Relaxed crystal structures

Sr5Ca3Si4 (Pm), relaxed in r2SCAN:
{"group": "Pm", "cell": {"a": 8.106, "b": 4.98, "c": 9.216, "beta": 90.66}, "sites": [["Sr", "1a", 0, 0, 0], ["Sr", "1a", 0.1274, 0, 0.3998], ["Sr", "1a", 0.4945, 0, 0.1362], ["Sr", "1b", 0.46, 0.5, 0.4981], ["Sr", "1b", 0.9501, 0.5, 0.6491], ["Ca", "1a", 0.6204, 0, 0.7481], ["Ca", "1b", 0.3292, 0.5, 0.8941], ["Ca", "1b", 0.8251, 0.5, 0.2442], ["Si", "1a", 0.2435, 0, 0.726], ["Si", "1a", 0.7328, 0, 0.4265], ["Si", "1b", 0.2085, 0.5, 0.2072], ["Si", "1b", 0.708, 0.5, 0.9248]]}

Ca3Mg5Si4 (Pm), relaxed in r2SCAN:
{"group": "Pm", "cell": {"a": 7.329, "b": 4.372, "c": 8.201, "beta": 90.12}, "sites": [["Mg", "1a", 0.019, 0, 0.675], ["Ca", "1b", 0.47, 0.5, 0.1945], ["Ca", "1b", 0.9729, 0.5, 0.3319], ["Ca", "1a", 0.5132, 0, 0.8297], ["Mg", "1a", 0.1256, 0, 0.0655], ["Mg", "1b", 0.3461, 0.5, 0.5789], ["Mg", "1b", 0.8504, 0.5, 0.9422], ["Mg", "1a", 0.6438, 0, 0.4505], ["Si", "1a", 0.2584, 0, 0.4027], ["Si", "1b", 0.2191, 0.5, 0.8927], ["Si", "1b", 0.7323, 0.5, 0.6292], ["Si", "1a", 0.7569, 0, 0.1303]]}

SrCaMg2Si2 (P4/nmm), relaxed in r2SCAN:
{"group": "P4/nmm", "origin": 2, "cell": {"a": 4.453, "c": 14.824}, "sites": [["Mg", "4f", 0.75, 0.25, 0.2426], ["Si", "2c", 0.25, 0.25, 0.1315], ["Si", "2c", 0.25, 0.25, 0.6455], ["Ca", "2c", 0.25, 0.25, 0.925], ["Sr", "2c", 0.25, 0.25, 0.4178]]}

SrCaMg2Si2 (P4mm), relaxed in r2SCAN:
{"group": "P4mm", "cell": {"a": 4.453, "c": 7.42}, "sites": [["Mg", "2c", 0.5, 0, 0], ["Si", "1a", 0, 0, 0.2231], ["Si", "1b", 0.5, 0.5, 0.7774], ["Ca", "1a", 0, 0, 0.6627], ["Sr", "1b", 0.5, 0.5, 0.3472]]}

SrCaMg2Si2 (P21/m), relaxed in r2SCAN:
{"group": "P2_1/m", "cell": {"a": 7.654, "b": 4.511, "c": 8.344, "beta": 90.37}, "sites": [["Ca", "2e", 0.0171, 0.25, 0.6803], ["Sr", "2e", 0.5164, 0.25, 0.8141], ["Mg", "2e", 0.1379, 0.25, 0.0642], ["Mg", "2e", 0.6511, 0.25, 0.4354], ["Si", "2e", 0.2713, 0.25, 0.3921], ["Si", "2e", 0.7825, 0.25, 0.1152]]}

SrCaMg2Si2 (Pmn21), relaxed in r2SCAN:
{"group": "Pmn2_1", "cell": {"a": 4.517, "b": 7.643, "c": 8.348}, "sites": [["Ca", "2a", 0, 0.7683, 0.681], ["Sr", "2a", 0, 0.2637, 0.8148], ["Mg", "2a", 0, 0.889, 0.0595], ["Mg", "2a", 0, 0.3971, 0.4311], ["Si", "2a", 0, 0.0332, 0.3871], ["Si", "2a", 0, 0.5221, 0.1105]]}

SrCaMg2Si2 (Pmc21), relaxed in r2SCAN:
{"group": "Pmc2_1", "cell": {"a": 4.514, "b": 8.361, "c": 7.643}, "sites": [["Ca", "2a", 0, 0.4341, 0.017], ["Sr", "2b", 0.5, 0.9322, 0.4831], ["Mg", "2a", 0, 0.8078, 0.1403], ["Mg", "2b", 0.5, 0.3205, 0.3548], ["Si", "2a", 0, 0.1455, 0.2755], ["Si", "2b", 0.5, 0.6337, 0.22]]}
